Relaxed surfaces of Ag3VO4 (C2/c)

Miller indices refer to the conventional cell with roughly a = 10.2 Å, b = 5.0 Å, c = 10.2 Å, beta = 115.7°. A slab's termination, or an adsorbate's site, needn't be the most stable one. Unless it was free, the lattice is the bulk crystal's, which may come from another functional.

A (11-2) slab (18 Ag, 24 O and 6 V atoms), relaxed in r2SCAN:
48
Lattice="5.6257 0 0 -2.7635 11.5442 0 0 0 25.2547" pbc="T T F"
Ag 2.008 0.161 7.908
O 1.766 2.327 7.922
O 0.062 9.75 7.962
Ag 0.101 3.626 8.398
O 4.371 1.534 8.532
O 3.602 4.285 8.834
V 3.127 2.613 8.969
O -0.131 7.143 9.072
Ag 2.313 11.053 9.07
Ag 1.809 5.86 9.154
V -0.617 8.808 9.192
O 3.273 9.044 9.157
O 2.68 2.244 10.594
Ag -1.297 6.096 10.603
O 0.011 9.385 10.718
Ag 2.465 0.003 10.789
Ag 2.293 8.195 10.856
O 0.715 4.804 11.12
Ag 0.311 2.708 11.185
O 0.108 0.584 11.297
O 3.298 5.167 12.267
V 1.613 5.484 12.453
O 1.32 7.167 12.5
Ag 3.416 2.702 12.627
Ag -0.779 8.474 12.627
O 2.749 9.78 12.755
V 2.455 11.463 12.802
O 3.534 0.236 12.988
O 1.098 4.819 13.958
O 0.491 0.6 14.135
Ag 0.896 2.695 14.07
Ag 1.776 8.752 14.399
Ag -1.258 5.4 14.466
O -1.568 7.562 14.537
O 4.152 3.159 14.66
Ag -0.26 10.851 14.652
O 0.796 7.904 16.098
V -0.94 8.139 16.063
Ag 2.259 11.087 16.1
Ag 1.756 5.894 16.185
O -1.426 9.804 16.183
V 3.705 2.79 16.286
O 3.23 1.118 16.421
O 2.462 3.869 16.722
Ag 1.105 1.778 16.857
O -0.56 3.076 17.333
Ag -0.802 5.242 17.347
O -1.619 7.198 17.292

A (10-1) slab (18 Ag, 24 O and 6 V atoms), relaxed in r2SCAN:
48
Lattice="4.9862 0 0 0 10.7981 0 0 0 27.4463" pbc="T T F"
Ag 4.758 10.792 7.812
O 3.641 1.957 8.032
O 3.914 7.364 8.076
Ag 4.715 3.714 8.519
Ag 2.737 8.994 8.535
O 1.748 0.047 8.777
O 0.796 5.469 8.936
V 2.668 1.415 9.355
V 4.845 6.822 9.389
O 1.623 2.652 9.876
O 0.909 8.115 9.919
Ag 2.635 4.624 10.271
Ag 4.735 9.886 10.485
O 3.655 0.96 10.706
O 3.83 6.392 10.747
Ag 4.963 2.791 11.553
Ag 2.483 8.078 11.632
O 1.342 4.555 12.369
O 1.219 9.978 12.374
Ag 2.275 1.002 12.8
Ag 0.242 6.367 12.769
O 3.353 2.826 13.254
O 4.194 8.231 13.253
V 2.336 4.135 13.723
V 0.219 9.534 13.723
O 4.194 0.039 14.193
O 3.353 5.444 14.192
Ag 2.275 7.268 14.647
Ag 0.242 1.903 14.677
O 1.342 3.714 15.077
O 1.219 9.09 15.073
Ag 2.483 0.192 15.814
Ag 4.963 5.479 15.893
O 3.83 1.878 16.699
O 3.655 7.31 16.74
Ag 4.735 9.182 16.961
Ag 2.635 3.646 17.175
O 0.909 0.155 17.527
O 1.623 5.618 17.571
V 4.845 1.448 18.058
V 2.668 6.854 18.091
O 0.796 2.8 18.511
O 1.748 8.223 18.669
Ag 4.715 4.556 18.927
Ag 2.737 10.074 18.911
O 3.914 0.905 19.371
O 3.641 6.312 19.415
Ag 4.758 8.276 19.634

A (001) slab (24 Ag, 32 O and 8 V atoms), relaxed in r2SCAN:
64
Lattice="5.6257 0 0 1.2063 8.9397 0 0 0 32.9543" pbc="T T F"
O 4.443 5.294 8.029
O 1.098 0.758 8.058
Ag 5.036 7.325 8.152
Ag 4.997 1.924 8.562
Ag 2.348 6.079 8.671
O 3.555 0.194 9.216
O 1.142 4.295 9.159
V 1.803 0.342 9.506
V 5.145 4.733 9.509
O 4.267 3.348 10.056
O 2.29 7.789 10.05
O 5.053 5.94 10.747
O 1.527 1.472 10.781
Ag 2.136 3.854 11.031
Ag 5.695 8.44 11.057
Ag 5.165 2.383 11.94
Ag 3.033 6.842 11.943
Ag 2.48 0.836 12.651
Ag 5.92 5.319 12.651
O 3.099 3.268 12.893
O 6.543 7.736 12.904
O 0.337 1.369 13.827
O 3.754 5.836 13.813
V 2.908 4.356 14.196
V 6.332 8.826 14.206
O 3.444 0.191 14.482
O 1.232 4.667 14.492
Ag 5.941 2.652 15.573
O 3.586 3.615 15.595
Ag 3.732 7.119 15.563
O 1.374 8.084 15.607
Ag 3.086 1.526 16.47
Ag 0.878 5.996 16.484
O 3.797 8.378 17.347
Ag 0.233 0.403 17.392
O 6.004 3.907 17.359
Ag 3.65 4.87 17.382
O 2.732 2.855 18.462
O 6.146 7.331 18.472
V 4.465 7.636 18.749
V 1.057 3.166 18.758
O 5.836 1.686 19.141
O 3.627 6.153 19.127
O 0.865 4.254 20.061
O 4.253 8.725 20.051
Ag 3.67 2.203 20.304
Ag 1.484 6.686 20.304
Ag 0.931 0.68 21.012
Ag 4.425 5.139 21.014
Ag 1.828 3.668 21.923
Ag 5.101 8.022 21.897
O 4.537 1.582 22.207
O 2.437 6.05 22.173
O 5.323 4.174 22.899
O 2.881 8.672 22.904
V 4.445 2.789 23.446
V 2.161 7.18 23.448
O 6.035 7.328 23.738
O 2.823 3.227 23.796
Ag 1.617 1.443 24.284
Ag 4.593 5.598 24.393
Ag 4.554 0.197 24.802
O 5.147 2.228 24.925
O 2.866 6.764 24.896

A (11-1) slab (60 Ag, 80 O and 20 V atoms), relaxed in r2SCAN with the first 62 atoms held:
160
Lattice="9.5489 0 0 0.6525 11.2325 0 0 0 36.1223" pbc="T T F"
Ag 7.141 3.012 14.163
Ag 7.467 8.628 14.163
O 8.45 5.088 14.36
O 8.777 10.705 14.36
O 3.554 2.349 14.498
O 3.88 7.965 14.498
V 4.05 4.001 14.675
V 4.376 9.617 14.675
Ag 0.928 4.939 15.083
Ag 1.254 10.555 15.083
O 5.644 4.105 15.311
O 5.97 9.721 15.311
O 2.985 4.764 15.787
O 3.311 10.38 15.787
Ag 6.564 0.399 15.905
Ag 6.89 6.015 15.905
O 0.921 1.649 16.023
O 1.247 7.266 16.023
O 7.811 2.309 16.499
O 8.137 7.925 16.499
Ag 2.978 1.475 16.727
Ag 3.304 7.091 16.727
V 9.404 2.413 17.135
V 9.731 8.029 17.135
O 0.351 4.065 17.312
O 0.678 9.681 17.312
O 5.004 1.325 17.45
O 5.33 6.941 17.45
Ag 6.313 3.402 17.647
Ag 6.64 9.018 17.647
Ag 2.604 4.276 18.061
Ag 2.93 9.892 18.061
Ag 8.443 5.149 18.475
Ag 8.769 10.766 18.475
O 9.426 1.61 18.672
O 9.752 7.226 18.672
O 4.856 4.486 18.81
O 5.182 10.103 18.81
V 5.026 0.522 18.987
V 5.352 6.139 18.987
Ag 1.903 1.46 19.395
Ag 2.23 7.076 19.395
O 6.619 0.626 19.624
O 6.946 6.243 19.624
O 3.96 1.286 20.099
O 4.286 6.902 20.099
Ag 7.866 2.536 20.217
Ag 8.192 8.153 20.217
O 2.223 3.787 20.335
O 2.549 9.403 20.335
O 9.113 4.446 20.811
O 9.439 10.063 20.811
Ag 4.279 3.613 21.039
Ag 4.606 9.229 21.039
V 1.157 4.55 21.448
V 1.483 10.167 21.448
O 1.327 0.586 21.625
O 1.653 6.203 21.625
O 6.306 3.463 21.762
O 6.632 9.079 21.762
Ag 7.615 5.539 21.96
Ag 7.941 11.156 21.96
O 8.628 9.015 7.323
O 8.358 3.024 7.53
Ag 5.36 1.472 7.563
O 6.185 10.468 7.598
O 5.656 3.628 7.842
Ag 0.965 8.696 8.11
Ag 0.748 2.871 8.197
V 7.64 9.873 8.381
V 7.257 3.846 8.507
O 7.763 5.505 8.672
O 2.724 2.698 8.829
O 2.929 8.556 8.794
O 7.82 0.058 8.908
Ag 4.105 4.704 8.924
Ag 4.493 10.498 8.915
Ag 9.836 5.792 9.318
Ag 0.29 0.185 9.487
O 2.464 5.894 9.769
Ag 6.243 6.6 9.751
O 7.303 8.868 9.784
Ag 6.163 0.968 10.136
O 7.208 3.139 10.101
O 2.336 0.209 10.172
V 2.975 7.527 10.176
V 2.796 1.903 10.361
Ag 9.288 8.473 10.737
Ag 9.223 2.893 10.845
O 4.572 7.534 10.816
O 4.378 2.026 10.985
O 1.901 8.123 11.373
O 1.746 2.625 11.51
Ag 5.847 9.449 11.523
Ag 5.599 3.963 11.58
O 9.532 5.178 11.737
O 9.813 10.659 11.771
O 6.864 5.867 12.162
O 6.485 0.108 12.257
Ag 2.041 5.027 12.356
Ag 2.325 10.464 12.397
V 8.107 0.252 12.833
V 8.447 5.923 12.832
O 8.598 1.911 12.992
O 8.951 7.575 13.012
O 4.029 4.813 13.133
O 4.354 10.388 13.116
Ag 5.312 6.93 13.25
Ag 4.999 1.247 13.36
Ag 1.654 7.759 13.704
Ag 1.297 2.123 13.755
Ag 3.553 0.792 22.419
Ag 3.911 6.428 22.368
Ag 9.758 7.304 22.762
Ag 9.445 1.621 22.872
O 1.179 3.738 22.989
O 1.506 9.395 23.007
O 5.805 0.976 23.11
O 6.158 6.64 23.13
V 6.309 2.628 23.291
V 6.649 8.299 23.289
Ag 3.534 9.32 23.725
Ag 3.166 3.524 23.766
O 8.271 8.443 23.865
O 7.893 2.684 23.961
O 5.224 3.374 24.386
O 5.596 9.125 24.351
Ag 9.157 4.588 24.543
O 3.462 5.926 24.612
Ag 9.562 10.335 24.599
O 3.306 0.428 24.749
O 0.829 6.525 25.137
O 0.635 1.017 25.306
Ag 5.534 5.658 25.277
Ag 5.468 0.078 25.385
V 2.411 6.648 25.761
V 2.233 1.024 25.946
O 7.548 5.412 26.021
Ag 8.593 7.583 25.986
O 2.871 8.342 25.95
O 8.106 10.916 26.339
Ag 8.514 1.951 26.372
O 2.744 2.658 26.353
Ag 4.917 8.366 26.635
Ag 4.92 2.759 26.804
Ag 1.102 3.847 27.199
O 6.937 8.493 27.214
Ag 1.367 9.285 27.207
O 2.483 5.853 27.293
O 2.931 11.228 27.328
O 6.993 3.046 27.45
V 7.499 4.705 27.615
V 7.769 9.911 27.742
Ag 4.46 5.68 27.925
Ag 4.895 11.088 28.013
O 9.101 4.923 28.28
O 9.224 9.316 28.524
O 6.399 5.527 28.592
Ag 9.396 7.079 28.56
O 6.781 10.769 28.799

A (11-1) slab (36 Ag, 48 O and 12 V atoms), relaxed in r2SCAN+rVV10:
96
Lattice="9.5574 0 0 0.6978 11.0138 0 0 0 27.4237" pbc="T T F"
O 8.588 8.725 7.353
O 8.333 2.832 7.572
Ag 5.258 1.352 7.679
O 6.16 10.154 7.656
O 5.633 3.485 7.864
Ag 0.935 8.441 8.091
Ag 0.726 2.7 8.22
V 7.624 9.587 8.425
V 7.236 3.683 8.522
O 7.753 5.338 8.645
O 2.914 8.33 8.715
O 2.726 2.518 8.796
Ag 4.073 4.544 8.936
Ag 4.469 10.173 8.974
O 8.46 11.004 8.963
Ag 9.811 5.632 9.287
Ag 0.206 0.061 9.582
Ag 6.213 6.401 9.715
O 2.413 5.706 9.757
O 7.304 8.59 9.841
O 7.176 3 10.138
V 2.958 7.342 10.129
O 2.25 0.09 10.226
Ag 6.136 0.831 10.248
V 2.761 1.774 10.358
Ag 9.33 8.312 10.717
Ag 9.196 2.781 10.848
O 4.555 7.356 10.751
O 4.33 1.866 11.004
O 1.916 7.977 11.327
O 1.716 2.566 11.465
Ag 5.608 3.905 11.467
Ag 5.867 9.269 11.503
O 9.466 5.082 11.713
O 9.833 10.372 11.962
O 6.876 5.886 12.113
Ag 1.977 4.978 12.23
O 6.51 0.064 12.424
Ag 2.361 10.268 12.473
O 4.024 4.803 12.801
V 8.439 5.906 12.805
V 8.114 0.216 13.022
O 8.628 1.872 13.037
O 9.007 7.539 12.987
O 4.432 10.212 13.055
Ag 5.319 6.878 13.195
Ag 4.996 1.267 13.4
Ag 1.295 2.165 13.712
Ag 1.644 7.672 13.712
Ag 7.151 3.063 14.024
Ag 7.526 8.466 14.229
O 3.519 2.458 14.387
V 4.033 4.114 14.401
O 8.412 5.132 14.369
O 3.838 7.805 14.436
V 4.406 9.438 14.619
O 8.821 10.541 14.623
O 5.637 4.266 14.999
Ag 0.927 5.076 14.95
Ag 1.31 10.367 15.194
O 5.968 9.458 15.311
O 3.012 4.972 15.461
O 3.379 10.262 15.711
Ag 6.978 6.075 15.92
Ag 6.539 0.426 15.956
O 0.874 1.764 15.959
O 1.372 7.367 16.097
O 7.817 2.465 16.419
Ag 2.951 1.549 16.575
Ag 3.515 7.032 16.707
O 8.29 7.988 16.673
V 9.386 2.557 17.065
Ag 6.011 3.5 17.175
O 0.339 4.241 17.198
O 4.971 1.33 17.286
V 9.887 8.002 17.295
O 5.541 6.754 17.583
Ag 6.632 8.943 17.708
O 0.874 9.638 17.667
Ag 2.383 4.269 17.842
Ag 3.034 9.712 18.137
Ag 8.376 5.171 18.449
O 4.385 4.34 18.46
Ag 8.772 10.801 18.488
O 9.421 1.812 18.628
O 9.931 7.014 18.708
O 5.092 10.006 18.778
V 4.911 0.647 18.901
V 5.221 5.757 18.998
Ag 1.864 1.63 19.203
Ag 2.353 6.904 19.333
O 6.514 0.845 19.56
Ag 6.889 2.978 19.744
O 6.685 5.191 19.767
O 3.814 1.498 19.851
O 4.257 6.619 20.071

A (10-1) slab (36 Ag, 48 O and 12 V atoms), relaxed in r2SCAN+rVV10 with the first 36 atoms held:
96
Lattice="9.95 0 0 0 10.7295 0 0 0 27.2435" pbc="T T F"
Ag 0 0 11.508
Ag 4.975 0 11.508
Ag 2.488 5.365 11.508
Ag 7.463 5.365 11.508
O 3.663 1.826 12.26
O 8.638 1.826 12.26
O 3.8 7.19 12.26
O 8.775 7.19 12.26
Ag 4.731 3.635 12.724
Ag 9.706 3.635 12.724
Ag 2.731 9 12.724
Ag 7.706 9 12.724
O 1.654 0.108 13.168
O 6.629 0.108 13.168
O 0.833 5.473 13.168
O 5.808 5.473 13.168
V 2.67 1.419 13.622
V 7.645 1.419 13.622
V 4.793 6.784 13.622
V 9.768 6.784 13.622
O 1.654 2.73 14.076
O 6.629 2.73 14.076
O 0.833 8.094 14.076
O 5.808 8.094 14.076
Ag 2.731 4.568 14.519
Ag 7.706 4.568 14.519
Ag 4.731 9.932 14.519
Ag 9.706 9.932 14.519
O 3.663 1.012 14.984
O 8.638 1.012 14.984
O 3.8 6.377 14.984
O 8.775 6.377 14.984
Ag 0 2.838 15.736
Ag 4.975 2.838 15.736
Ag 2.488 8.203 15.736
Ag 7.463 8.203 15.736
Ag 7.484 3.12 7.915
O 5.865 4.476 7.873
Ag 9.93 8.485 7.914
O 1.598 9.841 7.874
O 1.152 4.661 8.059
O 6.31 10.025 8.058
Ag 0.39 0.77 8.406
Ag 7.071 6.135 8.404
Ag 5.191 0.979 8.507
Ag 2.272 6.344 8.508
O 9.336 2.585 8.723
O 8.077 7.95 8.721
O 4.027 2.669 8.961
O 3.435 8.034 8.962
V 0.222 4.029 9.305
V 5.03 3.977 9.343
V 2.432 9.342 9.344
V 7.241 9.394 9.303
O 9.041 5.231 9.829
O 8.371 10.595 9.827
O 4.083 5.291 9.89
O 3.379 10.656 9.892
Ag 2.243 1.77 10.309
Ag 5.22 7.134 10.311
Ag 7.232 1.703 10.356
Ag 0.23 7.069 10.354
O 6.118 3.564 10.646
O 1.343 8.93 10.647
O 1.169 3.608 10.695
O 6.295 8.972 10.693
O 6.267 4.662 16.544
O 6.172 10.028 16.546
O 1.334 4.597 16.583
O 1.153 9.961 16.582
Ag 2.245 1.082 16.865
Ag 0.243 6.447 16.867
Ag 7.282 1.122 17.011
Ag 5.155 6.486 17.008
O 3.374 2.912 17.333
O 9.063 8.277 17.333
O 8.367 3.021 17.431
O 4.072 8.386 17.432
V 2.388 4.181 17.907
V 7.265 4.272 17.907
V 0.1 9.545 17.906
V 5.173 9.638 17.908
O 9.111 0.161 18.34
O 3.328 5.525 18.34
O 4.253 0.332 18.402
O 8.185 5.696 18.401
Ag 0.308 1.885 18.77
Ag 5.279 2.107 18.784
Ag 2.182 7.25 18.77
Ag 7.157 7.471 18.784
O 6.367 3.791 19.239
O 6.071 9.156 19.239
O 1.52 3.562 19.318
Ag 9.928 5.01 19.342
O 0.968 8.926 19.317
Ag 2.509 10.375 19.341

A (31-2) slab (24 Ag, 32 O and 8 V atoms), relaxed in r2SCAN+rVV10:
64
Lattice="8.9414 0 0 -1.757 9.3945 0 0 0 26.2817" pbc="T T F"
O 6.732 3.229 7.391
O 3.986 0.048 8.367
O 1.962 6.653 8.693
O -0.376 8.481 8.668
V 6.825 3.47 8.967
Ag 7.347 6.767 9.026
V 1.285 8.208 9.098
Ag 0.675 1.23 9.163
Ag 3.522 1.984 9.205
Ag 0.733 4.966 9.196
Ag 4.046 5.952 9.203
Ag 4.291 9.266 9.198
O 6.09 5.081 9.36
O -0.411 3.201 9.488
O 5.904 2.212 9.746
O 2.853 3.861 9.961
O 1.43 8.303 10.818
O 4.704 8.846 11.317
O 0.08 0.559 11.398
O 6.984 7.189 11.486
Ag 2.535 0.777 11.618
V 2.788 3.976 11.688
Ag 3.376 7.205 11.745
Ag 5.455 1.711 11.845
Ag 5.641 5.472 11.793
Ag 0.086 6.421 11.808
Ag 8.305 2.533 11.913
V 6.296 8.683 11.993
O 2.077 5.493 12.131
O 1.84 2.707 12.367
O 4.353 3.852 12.377
O 7.678 4.466 12.569
O 6.208 8.714 13.713
O 4.86 1.079 13.915
O 0.591 9.327 13.905
O 2.867 7.687 14.151
V 7.589 4.496 14.289
Ag 7.337 1.252 14.368
Ag 1.246 2.075 14.436
Ag 1.568 5.975 14.536
Ag 4.858 6.758 14.474
Ag -0.697 7.707 14.489
V 2.156 9.204 14.594
Ag 4.166 3.008 14.663
O 6.901 5.991 14.795
O 6.62 3.226 14.884
O 0.24 4.333 14.965
O 3.513 4.877 15.463
O 2.091 9.319 16.321
O 0.797 1.574 16.536
O 7.111 0.585 16.793
O -1.146 8.099 16.922
Ag 3.178 1.802 17.077
Ag 6.025 2.555 17.119
Ag 0.653 3.914 17.084
Ag 0.897 7.228 17.079
Ag 4.211 8.214 17.085
V 3.659 4.972 17.184
V 8.817 0.316 17.315
Ag 6.538 6.413 17.255
O 5.32 4.698 17.614
O 2.981 6.527 17.589
O 2.715 3.737 17.915
O -0.031 0.556 18.891

A (11-2) slab (48 Ag, 64 O and 16 V atoms), relaxed in r2SCAN+rVV10 with the first 48 atoms held:
128
Lattice="11.0359 0 0 -2.8471 11.5213 0 0 0 28.7692" pbc="T T F"
O 2.944 5.012 12.477
O 8.461 5.012 12.477
V 1.266 5.451 12.48
V 6.784 5.451 12.48
O 1.061 7.157 12.49
O 6.579 7.157 12.49
Ag 3.275 2.668 12.61
Ag 8.793 2.668 12.61
Ag -0.907 8.429 12.61
Ag 4.611 8.429 12.61
O 3.607 0.325 12.742
O 9.125 0.325 12.742
O 2.643 9.7 12.729
O 8.161 9.7 12.729
V 2.437 11.407 12.74
V 7.955 11.407 12.74
O 0.556 4.833 13.918
O 6.074 4.833 13.918
Ag 0.54 2.66 14.032
Ag 6.058 2.66 14.032
O 0.548 0.512 14.155
O 6.066 0.512 14.155
Ag 1.655 8.682 14.38
Ag 7.173 8.682 14.38
Ag -0.194 10.843 14.389
Ag 5.324 10.843 14.389
O -1.759 7.493 14.614
O 3.759 7.493 14.614
Ag 3.768 5.344 14.738
Ag 9.286 5.344 14.738
O 3.752 3.171 14.851
O 9.27 3.171 14.851
O 0.701 7.68 16.027
O 6.219 7.68 16.027
V -0.977 8.119 16.03
V 4.541 8.119 16.03
O -1.182 9.826 16.04
O 4.336 9.826 16.04
Ag 1.032 5.336 16.16
Ag 6.55 5.336 16.16
Ag 2.368 11.097 16.16
Ag 7.886 11.097 16.16
O 3.247 0.847 16.279
O 8.765 0.847 16.279
V 3.042 2.554 16.289
V 8.56 2.554 16.289
O 1.364 2.993 16.292
O 6.882 2.993 16.292
O 2.802 1.978 7.501
O 7.735 1.617 7.657
O 5.502 9.088 7.724
Ag 5.136 11.096 7.734
Ag 0.09 11.493 7.725
O 0.144 9.466 7.913
Ag 5.904 2.394 8.238
O 1.906 4.463 8.475
O 10.384 1.798 8.64
O 8.689 4.122 8.617
Ag -0.218 4.558 8.626
Ag 1.954 6.617 8.72
V 8.812 2.407 8.836
V 2.933 3.107 8.774
O 4.513 3.759 8.844
O 3.016 8.658 8.964
Ag 8.009 11.277 8.997
Ag 7.002 5.467 9.077
O 5.181 6.742 9.146
V 4.773 8.401 9.073
O -0.547 7.108 9.226
V -0.726 8.815 9.23
O 8.623 9.25 9.189
Ag 2.422 10.88 9.296
O 2.636 2.36 10.322
O 8.302 2.044 10.431
Ag 2.683 0.123 10.519
O 5.358 9.171 10.528
Ag 5.392 11.337 10.572
Ag 3.93 5.795 10.701
O -0.005 9.436 10.694
Ag 9.445 6.064 10.835
Ag 7.583 8.198 10.802
Ag 2.143 8.204 10.931
Ag 5.909 2.603 11.145
Ag 0.36 2.668 11.134
O 5.998 4.721 11.136
O 0.418 4.801 11.139
O 5.92 0.458 11.221
O 0.459 0.521 11.314
O -1.67 7.484 17.455
O 3.906 7.546 17.548
O 9.407 3.204 17.63
O 3.828 3.284 17.633
Ag 9.466 5.337 17.635
Ag 3.916 5.402 17.624
Ag 4.835 11.322 17.839
Ag 0.38 1.94 17.934
Ag -0.604 11.328 17.967
Ag 5.896 2.21 18.068
O 6.983 10.09 18.075
Ag 1.587 8.189 18.197
O 1.621 10.355 18.241
O 1.524 5.96 18.338
Ag 7.143 7.882 18.25
O 7.189 5.644 18.447
O 10.372 0.896 19.543
Ag 4.557 8.646 19.473
V 7.704 10.711 19.539
O 4.644 1.263 19.623
O -1.644 10.276 19.58
Ag 2.823 2.538 19.693
V 2.205 11.124 19.697
Ag -1.03 8.249 19.772
O 3.962 10.868 19.805
O 5.312 4.245 19.925
V 1.014 5.598 19.933
Ag 7.872 1.388 20.049
V 6.893 4.897 19.995
Ag 10.044 3.447 20.143
O -0.558 6.206 20.129
O 1.137 3.883 20.152
O 7.92 3.542 20.294
Ag 3.921 5.61 20.531
O 6.834 10.059 20.856
Ag 6.888 8.032 21.044
Ag 1.843 8.429 21.035
O 1.476 10.438 21.045
O 2.091 6.387 21.112
O 7.024 6.026 21.268

A (10-1) slab (18 Ag, 24 O and 6 V atoms), relaxed in r2SCAN+rVV10:
48
Lattice="4.975 0 0 0 10.7295 0 0 0 27.2435" pbc="T T F"
Ag 4.735 0.027 7.784
O 3.616 1.987 7.976
O 3.913 7.364 8.026
Ag 4.706 3.728 8.481
Ag 2.723 8.975 8.512
O 1.726 0.089 8.764
O 0.81 5.477 8.894
V 2.656 1.459 9.314
V 4.84 6.825 9.343
O 1.613 2.7 9.833
O 0.912 8.117 9.88
Ag 2.65 4.646 10.216
Ag 4.705 9.873 10.441
O 3.654 1.025 10.663
O 3.823 6.409 10.704
Ag 4.946 2.876 11.483
Ag 2.485 8.113 11.574
O 1.332 4.655 12.264
O 1.234 10.036 12.267
Ag 2.261 1.135 12.703
Ag 0.25 6.46 12.696
O 3.347 2.945 13.166
O 4.188 8.315 13.172
V 2.327 4.257 13.622
V 0.232 9.621 13.622
O 4.188 0.199 14.072
O 3.347 5.568 14.077
Ag 0.25 2.053 14.547
Ag 2.261 7.378 14.54
O 1.332 3.858 14.979
O 1.234 9.207 14.976
Ag 2.485 0.401 15.669
Ag 4.946 5.638 15.761
O 3.823 2.104 16.539
O 3.654 7.488 16.58
Ag 4.705 9.369 16.802
Ag 2.65 3.867 17.027
O 0.912 0.396 17.364
O 1.613 5.814 17.411
V 4.84 1.689 17.9
V 2.656 7.054 17.93
O 0.81 3.036 18.35
O 1.726 8.425 18.48
Ag 2.723 10.268 18.731
Ag 4.706 4.785 18.763
O 3.913 1.149 19.217
O 3.616 6.527 19.268
Ag 4.735 8.486 19.46

A (001) slab (24 Ag, 32 O and 8 V atoms), relaxed in r2SCAN+rVV10:
64
Lattice="4.975 0 0 0 9.8509 0 0 0 32.9797" pbc="T T F"
Ag 4.266 0.907 7.969
O 4.974 2.962 8.045
O 3.28 8.88 8.14
Ag 2.062 2.516 8.587
Ag 4.421 7.006 8.791
O 3.426 5.06 9.014
O 1.217 0.45 9.399
V 4.435 3.764 9.495
V 2.28 8.951 9.543
O 1.37 7.518 9.697
O 3.485 2.601 10.36
O 0.685 4.29 10.59
Ag 2.566 5.821 10.895
O 3.286 9.081 10.957
Ag 0.115 0.926 11.174
Ag 4.901 7.741 11.813
Ag 2.252 2.901 12.129
Ag 4.655 4.757 12.509
O 1.55 6.444 12.743
Ag 2.149 9.606 12.759
O 3.993 1.341 12.992
O 0.962 3.131 13.889
O 3.6 7.983 13.879
V 2.587 6.612 14.118
V 0.071 1.669 14.283
O 3.556 5.199 14.327
O 1.132 0.343 14.572
O 1.613 6.833 15.528
Ag 2.21 3.592 15.58
Ag 4.727 8.519 15.645
O 4.067 1.893 15.685
Ag 4.966 5.509 16.359
Ag 2.496 0.575 16.62
O 3.396 4.191 17.295
Ag 2.736 7.416 17.334
Ag 0.278 2.492 17.4
O 0.874 9.102 17.452
O 1.356 5.741 18.408
O 3.907 0.885 18.652
V 2.417 4.415 18.697
V 4.875 9.323 18.862
O 1.526 2.953 19.091
O 3.863 7.952 19.101
O 3.47 4.743 19.988
Ag 0.339 6.329 20.22
O 0.938 9.491 20.237
Ag 2.808 1.326 20.471
Ag 0.236 3.183 20.85
Ag 2.562 8.194 21.166
Ag 2.373 5.158 21.806
O 4.176 6.854 22.022
Ag 4.897 0.263 22.085
O 1.803 1.794 22.39
O 3.977 3.483 22.62
O 1.117 8.417 23.283
V 0.208 6.983 23.437
V 3.027 2.32 23.484
O 1.27 5.634 23.581
O 4.037 1.024 23.966
Ag 3.041 8.929 24.189
Ag 0.426 3.568 24.393
O 4.183 7.055 24.84
O 2.489 3.122 24.934
Ag 3.197 5.177 25.011
